Relaxed surfaces of WBe2 (Fd-3m)

Miller indices refer to the conventional cell with roughly a = 6.3 Å. A slab's termination, or an adsorbate's site, needn't be the most stable one. Unless it was free, the lattice is the bulk crystal's, which may come from another functional.

A (111) slab (16 Be and 8 W atoms), relaxed in r2SCAN with the first 8 atoms held:
24
Lattice="4.4491 0 0 -2.2245 3.853 0 0 0 27.9083" pbc="T T F"
Be 3.337 0.642 11.457
W 1.112 1.926 11.911
Be 0 0 13.273
Be 2.225 0 13.273
Be -1.112 1.926 13.273
W 1.112 1.926 14.635
Be -1.112 3.211 15.089
W 3.337 0.642 15.543
W 3.337 0.642 7.491
Be 1.112 1.926 7.741
W -1.112 3.211 8.31
Be -0.013 1.277 9.63
Be 2.238 1.277 9.63
Be 1.112 3.226 9.63
W -1.112 3.211 10.999
Be 1.112 0.627 16.908
Be -0.013 2.576 16.908
Be 2.238 2.576 16.908
W 3.337 0.642 18.283
Be 1.112 1.926 18.698
W -1.112 3.211 19.191
Be 0.022 1.297 20.385
Be 2.202 1.297 20.385
Be 1.112 3.185 20.385

A (110) slab (20 Be and 10 W atoms), relaxed in r2SCAN:
30
Lattice="4.4491 0 0 0 6.2919 0 0 0 25.8627" pbc="T T F"
Be 3.337 1.466 7.529
Be 2.234 3.112 8.497
Be 4.439 3.112 8.497
W 3.337 5.555 8.526
W 1.112 0.802 8.578
Be 1.112 4.724 9.537
Be 3.337 1.586 9.641
Be 2.226 0.005 10.699
Be 4.448 0.005 10.699
W 1.112 2.369 10.693
W 3.337 3.958 10.691
Be 3.337 1.595 11.845
Be 1.112 4.725 11.824
W 1.112 0.795 12.931
Be 2.23 3.159 12.931
Be 4.443 3.159 12.931
W 3.337 5.511 12.931
Be 3.337 1.595 14.018
Be 1.112 4.725 14.039
Be 2.226 0.005 15.164
Be 4.448 0.005 15.164
W 1.112 2.369 15.169
W 3.337 3.958 15.172
Be 3.337 1.586 16.221
Be 1.112 4.724 16.326
W 1.112 0.802 17.285
W 3.337 5.555 17.337
Be 2.234 3.112 17.365
Be 4.439 3.112 17.365
Be 3.337 1.466 18.334

A (311) slab (48 Be and 24 W atoms), relaxed in r2SCAN:
72
Lattice="7.706 0 0 2.5687 8.5193 0 0 0 26.1225" pbc="T T F"
Be 4.552 4.432 7.536
W 7.001 1.366 8.183
W 8.289 5.642 8.178
Be 2.63 3.847 8.319
Be 6.44 3.868 8.317
Be 3.263 5.983 8.321
Be 7.647 8.149 8.322
Be 1.999 1.715 8.403
Be 3.91 8.119 8.409
W 5.786 6.346 8.649
W 4.537 2.157 8.66
Be 8.341 3.302 9.198
Be 9.611 7.549 9.197
W 3.196 0.196 9.971
W 4.506 4.451 10.008
Be 5.767 0.586 10.231
Be 2.551 2.727 10.225
Be 6.414 2.711 10.238
Be 7.057 4.85 10.231
Be 3.831 6.965 10.226
Be 7.69 6.967 10.225
W 0.602 0.975 10.385
W 1.888 5.241 10.386
Be 4.482 2.129 11.178
Be 5.768 6.395 11.181
W 8.343 3.294 11.894
W 9.631 7.553 11.89
Be 2.557 1.545 12.099
Be 6.428 1.546 12.136
Be 3.199 3.687 12.106
Be 3.84 5.811 12.109
Be 7.717 5.806 12.133
Be 4.487 7.943 12.103
W 7.072 8.322 12.345
W 5.786 4.066 12.366
Be 0.642 0.967 13.061
Be 1.927 5.228 13.061
W 4.489 2.13 13.756
W 5.771 6.393 13.778
Be 2.557 0.39 13.99
Be 6.435 0.385 14.013
Be 7.075 2.508 14.017
Be 3.847 4.65 13.986
Be 7.718 4.651 14.024
Be 8.357 6.772 14.02
W 1.932 2.901 14.228
W 3.213 7.162 14.232
Be 5.792 4.067 14.945
Be 7.076 8.32 14.941
W 0.68 0.955 15.737
W 1.966 5.22 15.738
Be 3.217 1.346 15.891
Be 3.86 3.484 15.884
Be 7.724 3.469 15.897
Be 4.508 5.61 15.892
Be 5.153 7.748 15.897
Be 9.013 7.75 15.896
W 5.768 1.745 16.114
W 7.079 6 16.152
Be 1.934 2.894 16.924
Be 3.232 7.166 16.926
W 5.738 4.039 17.462
W 7.057 8.369 17.474
Be 8.275 4.481 17.72
Be 8.933 6.596 17.713
Be 7.012 0.213 17.801
Be 3.835 2.328 17.805
Be 7.645 2.349 17.803
Be 5.196 6.567 17.8
W 1.986 0.554 17.944
W 3.273 4.83 17.94
Be 5.723 1.764 18.586

A (331) slab (32 Be and 16 W atoms), relaxed in r2SCAN with the first 18 atoms held:
48
Lattice="4.4491 0 0 2.2245 9.6965 0 0 0 25.7464" pbc="T T F"
Be 2.225 4.083 11.159
Be 4.449 4.083 11.159
Be 3.337 8.931 11.159
W 1.112 1.786 11.7
Be 5.561 5.869 11.881
W 3.337 0.255 12.061
Be 3.337 2.807 12.603
Be 2.225 7.655 12.603
Be 4.449 7.655 12.603
W 3.337 5.359 13.144
Be 3.337 9.441 13.324
W 1.112 3.828 13.505
Be 2.225 1.531 14.046
Be 4.449 1.531 14.046
Be 5.561 6.379 14.046
W 5.561 8.931 14.587
Be 3.337 3.317 14.768
W 3.337 7.4 14.948
W 1.112 0.782 7.519
Be 1.112 4.745 7.727
W 5.561 9.004 7.859
Be 3.337 1.822 8.189
Be 2.214 6.577 8.267
Be 4.459 6.577 8.267
W 3.337 4.336 8.86
Be 3.337 8.41 8.92
W 1.112 2.77 9.158
Be 2.218 0.513 9.717
Be 4.455 0.513 9.717
Be 5.561 5.38 9.743
W 5.561 7.932 10.224
Be 3.337 2.329 10.45
W 3.337 6.374 10.602
Be 1.112 0.227 15.495
Be 2.214 5.111 15.487
Be 4.459 5.111 15.487
W 1.112 2.837 16.011
Be 5.561 6.927 16.17
W 3.337 1.295 16.455
Be 3.337 3.886 16.939
Be 2.228 8.66 16.928
Be 4.446 8.66 16.928
W 3.337 6.364 17.384
Be 1.112 0.823 17.534
W 1.112 4.846 17.776
Be 2.217 2.626 18.246
Be 4.457 2.626 18.246
Be 5.561 7.217 18.247
